Relaxed structures: P-4m2 AlGaAs2(100) [zincblende (110)] on R3m BaTiO3(11-20)

1 cell of AlGaAs2(100) on 1 of BaTiO3(11-20), with [010] along [1-10-1]; the film is strained by +0.2% and −0.2% in the plane and +0.1% along its normal. The learned potential PET-MAD placed the film on the substrate, for up to three pairs of terminations. DFT then relaxed up to 6 Å on each side of the interface, with the rest of the substrate held and the rest of the film rigid, and the same atoms of each slab alone.

The strained slab of P-4m2 AlGaAs2(100) [zincblende (110)] alone (6 Al, 12 As and 6 Ga atoms), relaxed in r2SCAN+rVV10:
24
Lattice="4.0016 0 0 0.0153 5.6645 0 0 0 35.84" pbc="T T F"
As 3.875 1.587 6.678
Al 1.875 2.767 7.346
Ga 3.87 0.373 8.829
As 1.883 4.606 8.919
As 3.875 1.749 10.896
Al 1.876 3.176 10.93
Ga 3.871 0.355 12.918
As 1.883 4.593 12.918
As 3.874 1.781 14.919
Al 1.876 3.187 14.919
Ga 3.871 0.355 16.919
As 1.883 4.593 16.919
As 3.874 1.781 18.92
Al 1.876 3.187 18.92
Ga 3.871 0.355 20.92
As 1.883 4.593 20.92
As 3.874 1.781 22.921
Al 1.876 3.187 22.921
Ga 3.866 0.338 24.897
As 1.878 4.568 24.942
As 3.871 1.789 26.895
Al 1.871 3.2 27.017
Ga 3.885 5.603 28.451
As 1.882 4.438 29.149

The interface (6 Al, 12 As, 7 Ba, 6 Ga, 21 O and 7 Ti atoms), relaxed in r2SCAN+rVV10:
59
Lattice="4.0016 0 0 0.0153 5.6645 0 0 0 57.6" pbc="T T F"
O 1.975 4.232 7.138
Ba 3.998 5.642 8.171
O 3.96 2.667 8.314
Ti 2.004 3.031 8.393
O 1.957 1.244 9.654
O 1.97 4.158 9.805
Ti 2.058 0.079 11.112
O 3.941 5.612 11.116
Ba 4.006 2.823 11.168
O 1.961 1.338 12.533
O 1.969 4.17 12.568
O 3.941 2.771 13.964
Ti 2.047 2.886 13.964
Ba 4.014 5.661 13.964
O 1.961 1.338 15.395
O 1.969 4.17 15.36
Ti 2.039 0.054 16.791
Ba 4.007 2.829 16.791
O 3.949 5.604 16.791
O 1.961 1.338 18.187
O 1.969 4.17 18.222
O 3.941 2.771 19.618
Ti 2.047 2.886 19.618
Ba 4.014 5.661 19.618
O 1.968 4.162 21.005
O 1.962 1.339 21.093
Ba 0.012 2.798 22.4
Ti 2.065 0.04 22.475
O 3.931 5.59 22.458
O 1.964 4.137 23.811
O 1.937 1.202 23.968
O 3.923 2.693 25.088
Ti 2.072 2.886 25.112
Ba 4.012 5.527 25.494
O 1.943 3.982 26.576
As 3.903 1.696 28.166
Ga 1.906 3.092 28.337
Al 3.903 0.405 30.211
As 1.916 4.651 30.217
As 3.913 1.795 32.23
Ga 1.913 3.214 32.213
Al 3.905 0.377 34.22
As 1.917 4.635 34.219
As 3.912 1.783 36.22
Ga 1.914 3.21 36.22
Al 3.905 0.377 38.221
As 1.917 4.635 38.22
As 3.912 1.783 40.221
Ga 1.914 3.21 40.221
Al 3.905 0.377 42.222
As 1.917 4.635 42.221
As 3.912 1.783 44.222
Ga 1.914 3.21 44.222
Al 3.905 0.362 46.21
As 1.918 4.607 46.237
As 3.908 1.795 48.21
Ga 1.908 3.224 48.304
Al 3.926 5.625 49.79
As 1.923 4.445 50.451

The strained slab of P-4m2 AlGaAs2(100) [zincblende (110)] alone (6 Al, 12 As and 6 Ga atoms), relaxed in r2SCAN+rVV10:
24
Lattice="4.0016 0 0 0.0153 5.6645 0 0 0 35.84" pbc="T T F"
As 3.919 1.651 6.687
Ga 1.919 2.818 7.384
Al 3.914 0.418 8.822
As 1.927 4.665 8.938
As 3.92 1.789 10.892
Ga 1.921 3.217 10.939
Al 3.913 0.397 12.915
As 1.925 4.655 12.915
As 3.92 1.803 14.916
Ga 1.922 3.229 14.915
Al 3.913 0.397 16.916
As 1.925 4.655 16.916
As 3.92 1.803 18.916
Ga 1.922 3.229 18.916
Al 3.913 0.397 20.917
As 1.925 4.655 20.917
As 3.92 1.803 22.917
Ga 1.922 3.229 22.917
Al 3.913 0.382 24.905
As 1.926 4.627 24.932
As 3.916 1.815 26.905
Ga 1.916 3.244 26.999
Al 3.934 5.644 28.485
As 1.931 4.465 29.146
